Relaxed structures from a DFT study of W on Mo's site beside an adatom of H in free-standing monolayer 2H-MoS2

They can include metastable forms and reference structures, such as a clean host or a free molecule. Learned potentials proposed many of the starting structures, and made any amorphous part.

A slab (HMo35S72W, charge +1), relaxed in HSE06:
109
Lattice="18.902 0 0 -9.451 16.3696 0 0 0 19" pbc="T T F"
S 3.166 1.825 7.329
S 6.307 1.82 7.323
S 9.451 1.819 7.319
S 12.596 1.82 7.323
S 15.737 1.825 7.33
S 4.73 4.548 7.328
S 7.878 4.548 7.32
S 11.025 4.548 7.32
S 14.172 4.549 7.328
S -1.586 4.551 7.33
S 1.585 4.55 7.331
S -3.154 7.276 7.323
S 0 7.269 7.327
S 3.154 7.276 7.323
S 6.303 7.274 7.32
S 9.451 7.274 7.319
S 12.599 7.274 7.32
S -4.727 10.002 7.32
S -1.576 10.001 7.319
S 1.576 10.001 7.319
S 4.727 10.002 7.319
S 7.876 9.999 7.32
S 11.025 9.999 7.32
S -6.301 12.726 7.323
S -3.152 12.731 7.32
S 0 12.73 7.318
S 3.153 12.731 7.319
S 6.302 12.726 7.322
S 9.451 12.721 7.326
S -7.871 15.446 7.323
S 7.872 15.447 7.323
S -4.727 15.461 7.326
S -1.575 15.46 7.319
S 1.576 15.46 7.319
S 4.728 15.461 7.326
S 0 1.819 7.383
Mo 3.154 0.004 8.878
Mo 6.304 0 8.87
Mo 9.451 -0.001 8.867
Mo 12.599 0 8.87
Mo 15.749 0.004 8.878
Mo 4.74 2.728 8.879
Mo 7.88 2.729 8.869
Mo 11.023 2.729 8.869
Mo 14.163 2.729 8.878
Mo 1.627 2.753 8.893
Mo 17.276 2.754 8.893
Mo -3.156 5.465 8.878
Mo 0 5.452 8.879
Mo 3.156 5.465 8.878
Mo 6.306 5.458 8.871
Mo 9.451 5.456 8.869
Mo 12.596 5.459 8.871
Mo -1.577 8.184 8.87
Mo 1.578 8.184 8.87
Mo 4.729 8.185 8.869
Mo 7.877 8.182 8.868
Mo 11.025 8.182 8.869
Mo 14.173 8.185 8.869
Mo -3.151 10.911 8.867
Mo 0 10.911 8.866
Mo 3.151 10.911 8.867
Mo 6.301 10.908 8.869
Mo 9.451 10.904 8.871
Mo 12.601 10.908 8.869
Mo -4.727 13.638 8.871
Mo -1.575 13.64 8.866
Mo 1.576 13.64 8.866
Mo 4.727 13.638 8.87
Mo 7.873 13.626 8.877
Mo 11.029 13.626 8.877
W 9.452 16.312 8.882
S 0.001 1.819 10.331
S 3.186 1.816 10.435
S 6.316 1.817 10.422
S 9.451 1.817 10.417
S 12.586 1.817 10.421
S 15.717 1.817 10.435
S 7.88 4.548 10.419
S 11.022 4.548 10.419
S -1.59 4.574 10.435
S 1.59 4.573 10.434
S 4.738 4.554 10.424
S 14.164 4.554 10.424
S -3.156 7.286 10.421
S 0 7.28 10.419
S 3.156 7.286 10.421
S 6.304 7.277 10.419
S 9.451 7.274 10.417
S 12.598 7.277 10.419
S -4.725 10.003 10.417
S -1.575 10.005 10.416
S 1.576 10.005 10.416
S 4.726 10.003 10.417
S 7.875 9.997 10.419
S 11.027 9.997 10.419
S -6.295 12.72 10.421
S -3.148 12.73 10.416
S 0.001 12.73 10.413
S 3.149 12.73 10.415
S 6.296 12.72 10.421
S 9.451 12.713 10.424
S -7.859 15.436 10.434
S 7.861 15.436 10.434
S -4.719 15.457 10.42
S -1.572 15.457 10.416
S 1.573 15.457 10.416
S 4.72 15.456 10.419
H 0.006 1.782 11.682

A slab (HMo35S72W, net moment 1 μB), relaxed in HSE06:
109
Lattice="18.902 0 0 -9.451 16.3696 0 0 0 19" pbc="T T F"
S 3.18 1.803 7.365
S 6.314 1.811 7.384
S 9.457 1.816 7.392
S 12.605 1.819 7.405
S 15.759 1.825 7.435
S -1.581 4.528 7.438
S 7.884 4.547 7.385
S 11.033 4.548 7.398
S 14.181 4.547 7.416
S 1.572 4.578 7.365
S 4.731 4.55 7.378
S -3.15 7.269 7.416
S -0.008 7.271 7.407
S 3.15 7.29 7.382
S 6.305 7.281 7.384
S 9.457 7.277 7.394
S 12.605 7.275 7.406
S -4.726 10.002 7.41
S -1.579 10.001 7.406
S 1.572 10.006 7.395
S 4.727 10.01 7.391
S 7.88 10.007 7.397
S 11.029 10.005 7.406
S -6.306 12.734 7.415
S -3.155 12.73 7.406
S -0.002 12.731 7.399
S 3.152 12.735 7.398
S 6.305 12.736 7.404
S 9.454 12.732 7.414
S -7.892 15.463 7.434
S -4.732 15.456 7.407
S -1.575 15.456 7.396
S 1.578 15.459 7.398
S 4.732 15.464 7.409
S 7.885 15.467 7.432
S -0.011 1.814 7.464
Mo 6.304 0 8.943
Mo 9.451 -0.001 8.942
Mo 4.74 2.727 8.924
Mo 7.88 2.728 8.934
Mo 11.024 2.727 8.945
Mo 1.633 2.757 8.878
Mo 3.155 5.469 8.922
Mo 6.305 5.459 8.927
Mo 9.452 5.456 8.939
Mo 1.577 8.187 8.941
Mo 4.727 8.188 8.933
Mo 7.877 8.184 8.939
Mo 11.027 8.184 8.95
Mo 0 10.913 8.948
Mo 3.15 10.913 8.942
Mo 6.3 10.911 8.944
Mo -1.575 13.641 8.948
Mo 1.575 13.641 8.945
Mo 3.152 0.003 8.96
Mo 15.741 0 8.973
Mo 14.165 2.73 8.965
Mo 17.307 2.724 9.015
Mo -0.002 5.455 8.96
Mo 12.6 5.457 8.955
Mo 15.749 5.456 8.972
Mo -4.726 8.185 8.958
Mo -1.575 8.186 8.957
Mo -6.3 10.912 8.958
Mo -3.15 10.913 8.956
Mo 9.451 10.908 8.954
Mo -4.725 13.641 8.957
Mo 4.725 13.64 8.951
Mo 7.875 13.628 8.964
Mo 11.023 13.634 8.971
Mo 3.148 16.368 8.952
W 9.443 16.359 9.011
S 3.159 1.838 10.477
S 6.305 1.824 10.483
S 9.446 1.819 10.489
S 12.584 1.816 10.501
S 15.71 1.815 10.526
S 1.595 4.541 10.473
S 7.873 4.548 10.481
S 11.018 4.546 10.494
S -1.572 4.57 10.527
S 4.729 4.55 10.467
S 14.164 4.551 10.513
S -3.151 7.283 10.51
S 0.009 7.28 10.499
S 3.157 7.275 10.481
S 6.299 7.272 10.48
S 9.446 7.272 10.49
S 12.597 7.276 10.502
S -4.724 10.004 10.505
S -1.571 10.007 10.502
S 1.578 10.003 10.491
S 4.724 9.999 10.487
S 7.871 9.995 10.493
S 11.025 9.997 10.502
S -6.296 12.726 10.51
S -3.146 12.733 10.502
S 0.001 12.732 10.495
S 3.147 12.728 10.493
S 6.292 12.719 10.501
S 9.448 12.715 10.513
S -7.855 15.45 10.529
S 7.853 15.429 10.527
S -4.718 15.465 10.5
S -1.574 15.462 10.492
S 1.57 15.458 10.494
S 4.711 15.452 10.507
S -0.11 1.756 10.694
H 17.916 1.252 11.635

A slab (HMo35S72W, charge -1), relaxed in r2SCAN+rVV10:
109
Lattice="19.0338 0 0 -9.5169 16.4837 0 0 0 19" pbc="T T F"
S 12.661 1.813 7.341
S 14.277 4.614 7.341
S -0.017 1.827 7.448
S 3.172 1.83 7.407
S 6.341 1.827 7.394
S 9.505 1.823 7.376
S 15.892 1.814 7.437
S -1.586 4.547 7.438
S 1.577 4.571 7.418
S 4.751 4.578 7.402
S 7.923 4.578 7.385
S 11.096 4.583 7.367
S -3.164 7.324 7.397
S -0.004 7.311 7.419
S 3.166 7.324 7.41
S 6.339 7.329 7.398
S 9.513 7.333 7.385
S 12.69 7.34 7.376
S -4.754 10.078 7.394
S -1.582 10.071 7.406
S 1.587 10.073 7.412
S 4.757 10.079 7.41
S 7.928 10.08 7.402
S 11.104 10.079 7.394
S -6.345 12.824 7.401
S -3.171 12.82 7.401
S 0.004 12.818 7.406
S 3.183 12.831 7.419
S 6.347 12.832 7.418
S 9.518 12.822 7.407
S -7.938 15.572 7.415
S -4.761 15.567 7.401
S -1.588 15.561 7.394
S 1.592 15.562 7.397
S 4.786 15.583 7.437
S 7.925 15.584 7.448
Mo 14.245 2.766 8.826
Mo 9.516 -0.001 8.944
Mo 12.685 0.017 8.948
Mo 7.932 2.745 8.941
Mo 11.098 2.744 8.916
Mo 6.344 5.494 8.949
Mo 9.515 5.495 8.931
Mo 12.689 5.501 8.916
Mo 15.844 5.49 8.948
Mo -4.759 8.243 8.943
Mo 7.931 8.242 8.949
Mo 11.105 8.242 8.941
Mo 3.18 0 8.965
Mo 15.884 0.026 9.043
Mo 1.603 2.742 8.975
Mo 4.764 2.744 8.957
Mo 17.435 2.714 9.043
Mo -0.002 5.483 8.981
Mo 3.17 5.491 8.965
Mo -1.59 8.242 8.963
Mo 1.583 8.24 8.967
Mo 4.757 8.242 8.96
Mo -6.341 10.988 8.952
Mo -3.171 10.989 8.956
Mo -0.001 10.989 8.964
Mo 3.173 10.992 8.967
Mo 6.346 10.992 8.965
Mo 9.522 10.986 8.957
Mo -7.927 13.729 8.965
Mo -4.756 13.735 8.956
Mo -1.586 13.735 8.956
Mo 1.584 13.74 8.963
Mo 4.768 13.743 8.981
Mo 7.943 13.724 8.975
W -9.503 16.476 8.991
Mo -3.17 16.481 8.952
S 3.194 1.828 10.525
S 6.356 1.83 10.505
S 9.528 1.836 10.492
S 12.723 1.864 10.466
S 14.264 4.534 10.467
S -1.606 4.596 10.539
S 1.593 4.575 10.531
S 4.766 4.577 10.511
S 7.939 4.577 10.495
S 11.109 4.575 10.47
S -3.186 7.318 10.505
S -0.006 7.326 10.523
S 3.173 7.325 10.519
S 6.35 7.323 10.508
S 9.522 7.319 10.495
S 12.691 7.314 10.492
S -4.759 10.068 10.506
S -1.59 10.074 10.518
S 1.585 10.074 10.521
S 4.76 10.072 10.519
S 7.936 10.067 10.511
S 11.11 10.064 10.505
S -6.337 12.814 10.513
S -3.171 12.82 10.512
S -0.003 12.824 10.518
S 3.169 12.825 10.523
S 6.351 12.816 10.531
S 9.531 12.803 10.525
S -7.913 15.557 10.532
S -4.749 15.565 10.514
S -1.581 15.571 10.506
S 1.586 15.584 10.505
S 4.734 15.575 10.539
S 0.037 1.817 10.554
S 7.961 15.542 10.553
S 16.019 1.74 10.792
H 16.986 1.18 11.659

A slab (HMo35S72W, charge -1), relaxed in r2SCAN+rVV10:
109
Lattice="19.0338 0 0 -9.5169 16.4837 0 0 0 19" pbc="T T F"
S 3.204 1.816 7.341
S 1.584 4.612 7.341
S -0.033 1.813 7.437
S 6.358 1.824 7.378
S 9.523 1.827 7.395
S 12.694 1.828 7.409
S 15.877 1.832 7.446
S -1.587 4.548 7.437
S 4.767 4.583 7.367
S 7.94 4.578 7.385
S 11.112 4.577 7.403
S 14.286 4.574 7.418
S -3.167 7.312 7.418
S -0.007 7.324 7.397
S 3.173 7.341 7.375
S 6.349 7.333 7.384
S 9.524 7.329 7.398
S 12.696 7.324 7.409
S -4.758 10.073 7.412
S -1.589 10.072 7.406
S 1.583 10.079 7.394
S 4.759 10.081 7.393
S 7.934 10.08 7.402
S 11.106 10.078 7.409
S -6.355 12.831 7.417
S -3.176 12.819 7.407
S -0.001 12.82 7.401
S 3.174 12.825 7.402
S 6.347 12.828 7.408
S 9.518 12.828 7.417
S -7.96 15.584 7.438
S -4.765 15.564 7.399
S -1.584 15.562 7.395
S 1.589 15.567 7.403
S 4.765 15.572 7.416
S 7.945 15.588 7.449
Mo 1.622 2.762 8.828
Mo 3.177 0.021 8.95
Mo 6.346 0 8.945
Mo 4.766 2.745 8.917
Mo 7.932 2.745 8.942
Mo 0.018 5.489 8.948
Mo 3.173 5.501 8.915
Mo 6.348 5.496 8.931
Mo 9.518 5.494 8.949
Mo 1.587 8.244 8.943
Mo 4.758 8.244 8.94
Mo 7.931 8.243 8.949
W -0.017 0.027 9.04
Mo 11.1 2.743 8.958
Mo 14.264 2.745 8.975
Mo 17.45 2.715 9.042
Mo 12.692 5.492 8.965
Mo 15.864 5.485 8.981
Mo -4.755 8.241 8.967
Mo -1.581 8.243 8.963
Mo 11.105 8.242 8.96
Mo -6.344 10.992 8.967
Mo -3.171 10.99 8.964
Mo 0 10.99 8.956
Mo 3.171 10.989 8.951
Mo 6.341 10.99 8.956
Mo 9.517 10.99 8.964
Mo -4.757 13.741 8.963
Mo -1.586 13.736 8.957
Mo 1.584 13.735 8.957
Mo 4.756 13.735 8.966
Mo 7.928 13.726 8.974
Mo 11.094 13.739 8.98
Mo -0.002 16.482 8.953
Mo 3.169 16.48 8.966
Mo 6.331 16.481 8.994
S 6.336 1.836 10.494
S 9.508 1.831 10.507
S 12.672 1.827 10.524
S 3.142 1.864 10.471
S 1.6 4.533 10.466
S -1.567 4.596 10.539
S 4.753 4.577 10.471
S 7.923 4.578 10.496
S 11.097 4.577 10.512
S 14.27 4.578 10.531
S -3.165 7.328 10.523
S 0.015 7.318 10.504
S 3.172 7.315 10.491
S 6.34 7.32 10.495
S 9.513 7.323 10.507
S 12.689 7.326 10.519
S -4.756 10.075 10.521
S -1.581 10.075 10.518
S 1.588 10.068 10.506
S 4.754 10.066 10.505
S 7.926 10.067 10.511
S 11.103 10.071 10.519
S -6.341 12.825 10.524
S -3.17 12.825 10.518
S -0.001 12.82 10.513
S 3.166 12.814 10.513
S 6.335 12.809 10.523
S 9.513 12.812 10.531
S -7.909 15.575 10.54
S -4.759 15.585 10.506
S -1.59 15.571 10.507
S 1.577 15.565 10.514
S 4.74 15.557 10.533
S 15.824 1.822 10.556
S 7.911 15.545 10.553
S -0.16 1.738 10.787
H 17.895 1.189 11.659

A slab (HMo35S72W, charge -1, net moment 2 μB), relaxed in r2SCAN+rVV10:
109
Lattice="19.0338 0 0 -9.5169 16.4837 0 0 0 19" pbc="T T F"
S -0.008 1.83 7.426
S 3.174 1.834 7.398
S 6.342 1.829 7.387
S 9.507 1.824 7.38
S 12.667 1.818 7.364
S -1.581 4.56 7.428
S 1.582 4.576 7.408
S 4.755 4.579 7.393
S 7.927 4.579 7.382
S 11.098 4.581 7.376
S 14.276 4.605 7.364
S -3.165 7.321 7.402
S 0.001 7.317 7.41
S 3.17 7.326 7.401
S 6.34 7.329 7.39
S 9.514 7.329 7.382
S 12.691 7.338 7.38
S -4.754 10.074 7.392
S -1.581 10.071 7.401
S 1.587 10.073 7.404
S 4.758 10.075 7.401
S 7.928 10.076 7.394
S 11.103 10.077 7.387
S -6.344 12.823 7.393
S -3.171 12.82 7.395
S 0.005 12.817 7.401
S 3.181 12.825 7.41
S 6.345 12.825 7.409
S 9.516 12.818 7.398
S -7.937 15.572 7.402
S -4.76 15.567 7.393
S -1.584 15.564 7.392
S 1.594 15.564 7.402
S 4.777 15.573 7.429
S 7.928 15.576 7.426
S 15.866 1.829 7.46
Mo 6.346 -0.001 8.944
Mo 9.516 0 8.944
Mo 4.764 2.747 8.946
Mo 7.93 2.747 8.937
Mo 11.092 2.745 8.928
Mo 14.221 2.779 8.886
Mo 6.346 5.495 8.941
Mo 9.515 5.496 8.931
Mo 12.685 5.505 8.928
Mo -4.759 8.243 8.944
Mo 7.931 8.241 8.941
Mo 11.103 8.243 8.937
Mo -6.343 10.989 8.944
Mo -3.171 10.988 8.949
Mo 9.52 10.984 8.946
Mo -4.758 13.736 8.947
Mo -1.585 13.735 8.949
Mo 3.178 0.002 8.952
Mo 12.692 0.003 8.959
Mo -1.575 2.742 9.009
Mo 1.601 2.747 8.963
Mo 0.003 5.49 8.97
Mo 3.174 5.494 8.955
Mo 15.86 5.49 8.959
Mo -1.586 8.242 8.957
Mo 1.588 8.241 8.958
Mo 4.759 8.242 8.951
Mo 0.001 10.988 8.956
Mo 3.174 10.988 8.958
Mo 6.346 10.988 8.955
Mo 1.586 13.736 8.957
Mo 4.764 13.736 8.97
Mo 7.939 13.724 8.963
Mo 11.104 13.73 8.952
W -9.508 16.478 8.97
Mo 6.355 16.477 9.009
S 0.037 1.821 10.529
S 3.193 1.83 10.508
S 6.351 1.832 10.496
S 9.515 1.835 10.491
S 12.685 1.848 10.485
S -1.588 4.596 10.531
S 1.597 4.579 10.518
S 4.767 4.578 10.501
S 7.936 4.579 10.49
S 11.1 4.581 10.479
S 14.259 4.574 10.485
S -3.18 7.328 10.505
S 0.001 7.329 10.514
S 3.178 7.326 10.508
S 6.348 7.324 10.498
S 9.519 7.321 10.49
S 12.686 7.326 10.491
S -4.76 10.071 10.499
S -1.587 10.075 10.508
S 1.586 10.074 10.51
S 4.761 10.068 10.508
S 7.936 10.066 10.501
S 11.106 10.068 10.496
S -6.34 12.817 10.501
S -3.173 12.821 10.501
S -0.003 12.821 10.508
S 3.17 12.818 10.514
S 6.35 12.811 10.518
S 9.528 12.803 10.508
S 7.958 15.541 10.529
S -7.919 15.561 10.513
S -4.753 15.566 10.501
S -1.585 15.57 10.499
S 1.581 15.573 10.505
S 4.742 15.561 10.531
S 15.954 1.778 10.684
H 16.832 1.27 11.636

A slab (HMo35S72W, charge -1), relaxed in HSE06:
109
Lattice="18.902 0 0 -9.451 16.3696 0 0 0 19" pbc="T T F"
S 3.19 1.796 7.341
S 1.57 4.593 7.342
S -0.037 1.803 7.445
S 6.317 1.81 7.382
S 9.458 1.815 7.401
S 12.606 1.817 7.417
S 7.886 4.546 7.391
S 11.036 4.546 7.41
S 14.187 4.543 7.428
S 4.735 4.552 7.371
S -3.146 7.262 7.427
S -0.008 7.276 7.404
S 3.151 7.294 7.379
S 6.306 7.284 7.39
S 9.458 7.279 7.405
S 12.608 7.274 7.418
S -4.725 10.003 7.42
S -1.579 10.003 7.414
S 1.571 10.011 7.4
S 4.727 10.013 7.399
S 7.88 10.011 7.409
S 11.03 10.008 7.418
S -6.311 12.741 7.426
S -3.154 12.73 7.415
S -0.002 12.732 7.408
S 3.151 12.737 7.409
S 6.303 12.739 7.416
S 9.452 12.739 7.426
S -7.905 15.475 7.447
S -4.73 15.455 7.405
S -1.572 15.454 7.402
S 1.578 15.459 7.409
S 4.731 15.464 7.424
S 15.767 1.82 7.458
S -1.577 4.514 7.45
S 7.887 15.478 7.458
Mo 1.618 2.748 8.812
Mo 3.158 0.017 8.948
Mo 6.304 0 8.943
Mo 4.735 2.726 8.912
Mo 7.878 2.726 8.939
Mo 0.016 5.456 8.946
Mo 3.152 5.466 8.909
Mo 6.304 5.459 8.927
Mo 9.453 5.456 8.948
Mo 1.577 8.189 8.941
Mo 4.725 8.188 8.937
Mo 7.876 8.186 8.947
Mo 3.149 10.914 8.95
W 18.884 0.024 9.045
Mo 11.023 2.725 8.957
Mo 14.164 2.727 8.977
Mo 17.324 2.697 9.048
Mo 15.753 5.449 8.983
Mo 12.603 5.455 8.966
Mo -4.722 8.184 8.968
Mo -1.571 8.186 8.963
Mo 11.028 8.185 8.96
Mo -6.3 10.916 8.967
Mo -3.149 10.914 8.964
Mo 0 10.914 8.955
Mo 6.297 10.913 8.955
Mo 9.451 10.913 8.965
Mo -4.724 13.645 8.963
Mo -1.575 13.641 8.956
Mo 1.573 13.64 8.956
Mo 4.721 13.64 8.965
Mo 7.872 13.629 8.976
Mo 11.019 13.642 8.982
Mo -0.001 16.368 8.951
Mo 3.145 16.366 8.965
Mo 6.283 16.365 8.994
S 1.592 4.5 10.45
S 6.291 1.825 10.482
S 9.441 1.818 10.497
S 12.582 1.814 10.515
S 15.708 1.81 10.547
S 3.118 1.855 10.454
S 4.719 4.545 10.456
S 7.867 4.547 10.484
S 11.018 4.546 10.503
S 14.17 4.547 10.525
S -1.553 4.569 10.531
S -3.144 7.279 10.517
S 0.016 7.271 10.496
S 3.151 7.264 10.479
S 6.296 7.269 10.483
S 9.446 7.272 10.498
S 12.6 7.276 10.511
S -4.723 10.005 10.513
S -1.569 10.006 10.509
S 1.578 9.999 10.496
S 4.721 9.996 10.495
S 7.87 9.997 10.502
S 11.026 10.001 10.511
S -6.296 12.735 10.516
S -3.147 12.737 10.509
S -0.001 12.732 10.503
S 3.144 12.725 10.504
S 6.29 12.719 10.514
S 9.448 12.722 10.524
S 4.704 15.448 10.525
S 7.849 15.431 10.547
S -7.847 15.466 10.534
S -4.724 15.477 10.497
S -1.579 15.464 10.497
S 1.565 15.457 10.505
S -0.169 1.726 10.799
H 17.764 1.183 11.659

A slab (HMo35S72W, charge -2, net moment 1 μB), relaxed in r2SCAN+rVV10:
109
Lattice="19.0338 0 0 -9.5169 16.4837 0 0 0 19" pbc="T T F"
S 7.904 10.056 7.342
S 11.135 10.056 7.342
S 0.002 1.818 7.419
S 3.174 1.829 7.409
S 6.342 1.823 7.406
S 9.519 1.821 7.401
S 12.696 1.823 7.406
S 15.864 1.828 7.409
S -1.581 4.573 7.405
S 1.585 4.573 7.405
S 4.756 4.573 7.396
S 7.929 4.57 7.388
S 11.109 4.57 7.388
S 14.282 4.573 7.396
S -3.165 7.326 7.398
S 0.002 7.324 7.404
S 3.17 7.326 7.398
S 6.334 7.318 7.378
S 9.519 7.315 7.368
S 12.704 7.318 7.378
S -4.755 10.078 7.399
S -1.583 10.076 7.409
S 1.587 10.076 7.409
S 4.76 10.078 7.399
S -6.37 12.835 7.438
S -3.187 12.823 7.422
S 0.002 12.819 7.416
S 3.192 12.823 7.422
S 6.375 12.835 7.438
S 9.519 12.851 7.438
S -7.942 15.551 7.45
S -4.768 15.56 7.421
S -1.588 15.561 7.413
S 1.592 15.561 7.413
S 4.773 15.56 7.421
S 7.946 15.551 7.45
Mo 9.519 10.951 8.827
Mo 7.933 2.745 8.95
Mo 11.105 2.745 8.95
Mo 6.346 5.495 8.941
Mo 9.519 5.492 8.931
Mo 12.693 5.495 8.941
Mo -4.757 8.239 8.944
Mo 4.762 8.239 8.944
Mo 7.929 8.237 8.916
Mo 11.109 8.237 8.915
Mo 6.362 10.975 8.948
Mo 12.677 10.975 8.948
W 0.002 0.01 8.993
Mo 3.177 0.013 8.975
Mo 15.861 0.013 8.975
Mo 1.594 2.749 8.966
Mo 4.761 2.75 8.957
Mo 14.278 2.75 8.958
Mo 17.444 2.749 8.966
Mo -3.17 5.494 8.952
Mo 0.002 5.493 8.957
Mo 3.175 5.494 8.952
Mo -1.583 8.241 8.957
Mo 1.588 8.241 8.957
Mo -3.174 10.982 8.963
Mo 0.002 10.986 8.965
Mo 3.178 10.982 8.963
Mo -4.77 13.738 8.981
Mo -1.588 13.733 8.968
Mo 1.592 13.733 8.968
Mo 4.774 13.738 8.981
Mo 7.968 13.737 9.043
Mo 11.07 13.737 9.043
Mo -3.174 16.479 8.966
Mo 0.002 16.479 8.961
Mo 3.178 16.479 8.966
S 0.002 1.848 10.531
S 3.184 1.848 10.524
S 6.349 1.836 10.509
S 9.519 1.833 10.506
S 12.689 1.836 10.509
S 15.855 1.848 10.524
S -1.586 4.585 10.512
S 1.591 4.585 10.512
S 4.767 4.585 10.504
S 7.937 4.585 10.493
S 11.101 4.585 10.493
S 14.272 4.585 10.504
S -3.177 7.327 10.504
S 0.002 7.324 10.51
S 3.182 7.327 10.504
S 6.357 7.332 10.49
S 9.519 7.33 10.469
S 12.682 7.332 10.49
S -4.772 10.062 10.503
S -1.585 10.068 10.517
S 1.59 10.068 10.517
S 4.776 10.062 10.503
S 7.979 10.083 10.465
S 11.06 10.083 10.465
S -6.338 12.793 10.538
S -3.175 12.813 10.521
S 0.002 12.816 10.519
S 3.18 12.813 10.521
S 6.342 12.793 10.538
S -4.758 15.572 10.529
S -1.583 15.567 10.517
S 1.588 15.567 10.517
S 4.762 15.572 10.529
S -7.923 15.602 10.552
S 7.928 15.602 10.552
S 9.519 12.99 10.786
H 9.519 14.111 11.658

A slab (HMo35S72W, charge -2, net moment 1 μB), relaxed in r2SCAN+rVV10:
109
Lattice="19.0338 0 0 -9.5169 16.4837 0 0 0 19" pbc="T T F"
S 15.859 1.865 7.34
S 4.734 15.553 7.34
S 0 1.798 7.44
S 3.167 1.831 7.419
S 6.337 1.834 7.405
S 9.509 1.833 7.386
S 12.684 1.838 7.368
S -1.578 4.575 7.4
S 1.583 4.566 7.42
S 4.753 4.581 7.413
S 7.926 4.585 7.401
S 11.099 4.59 7.387
S 14.276 4.594 7.379
S -3.168 7.332 7.398
S 0.004 7.323 7.41
S 3.174 7.329 7.415
S 6.342 7.337 7.413
S 9.514 7.336 7.406
S 12.69 7.335 7.398
S -4.76 10.078 7.407
S -1.583 10.074 7.405
S 1.59 10.074 7.41
S 4.769 10.086 7.421
S 7.931 10.088 7.422
S 11.102 10.083 7.413
S -6.352 12.828 7.42
S -3.178 12.823 7.406
S -0.002 12.816 7.396
S 3.18 12.818 7.399
S 6.372 12.84 7.438
S 9.507 12.836 7.449
S -4.767 15.568 7.411
S -1.592 15.567 7.396
S 1.574 15.564 7.376
S 7.963 15.551 7.433
S -7.957 15.574 7.452
Mo 15.835 0.023 8.83
Mo 9.52 0.001 8.939
Mo 7.931 2.749 8.949
Mo 17.424 2.739 8.949
Mo 11.102 2.751 8.93
Mo 14.277 2.754 8.916
Mo -3.172 5.495 8.945
Mo 9.518 5.498 8.95
Mo 12.691 5.496 8.941
Mo 1.585 13.741 8.942
Mo 4.755 13.762 8.946
Mo 3.169 16.482 8.913
Mo 3.182 0.006 8.975
Mo 6.345 -0.001 8.957
Mo 1.589 2.74 8.981
Mo 4.757 2.749 8.965
Mo -0.003 5.493 8.964
Mo 3.168 5.495 8.968
Mo 6.345 5.499 8.961
Mo -4.756 8.242 8.953
Mo -1.585 8.242 8.958
Mo 1.585 8.244 8.965
Mo 4.758 8.249 8.968
Mo 7.931 8.248 8.967
Mo 11.107 8.244 8.959
Mo -6.341 10.99 8.968
Mo -3.169 10.99 8.958
Mo 0.001 10.991 8.957
Mo 3.173 10.995 8.963
Mo 6.351 11 8.982
Mo 9.524 10.985 8.976
Mo -7.924 13.729 8.995
Mo -4.757 13.738 8.967
Mo -1.584 13.737 8.952
Mo 7.957 13.764 9.042
W 9.495 16.455 9.04
S -0.019 1.847 10.537
S 3.182 1.835 10.531
S 6.352 1.833 10.509
S 9.526 1.832 10.492
S 12.695 1.829 10.467
S 15.848 1.789 10.471
S -1.599 4.569 10.504
S 1.581 4.581 10.522
S 4.76 4.581 10.517
S 7.938 4.578 10.505
S 11.108 4.574 10.494
S 14.276 4.567 10.49
S -3.173 7.321 10.505
S -0.005 7.325 10.516
S 3.172 7.33 10.52
S 6.345 7.33 10.518
S 9.521 7.322 10.51
S 12.696 7.319 10.504
S -4.751 10.068 10.512
S -1.583 10.074 10.51
S 1.584 10.081 10.516
S 4.754 10.081 10.523
S 7.935 10.073 10.53
S 11.114 10.064 10.523
S -6.326 12.813 10.532
S -3.164 12.822 10.511
S 0.005 12.827 10.504
S 3.174 12.842 10.501
S 6.32 12.835 10.537
S -4.745 15.568 10.522
S -1.574 15.571 10.502
S 1.598 15.577 10.489
S 4.792 15.604 10.466
S 9.541 12.796 10.555
S -7.904 15.566 10.551
S 8.084 15.484 10.785
H 9.054 14.912 11.66
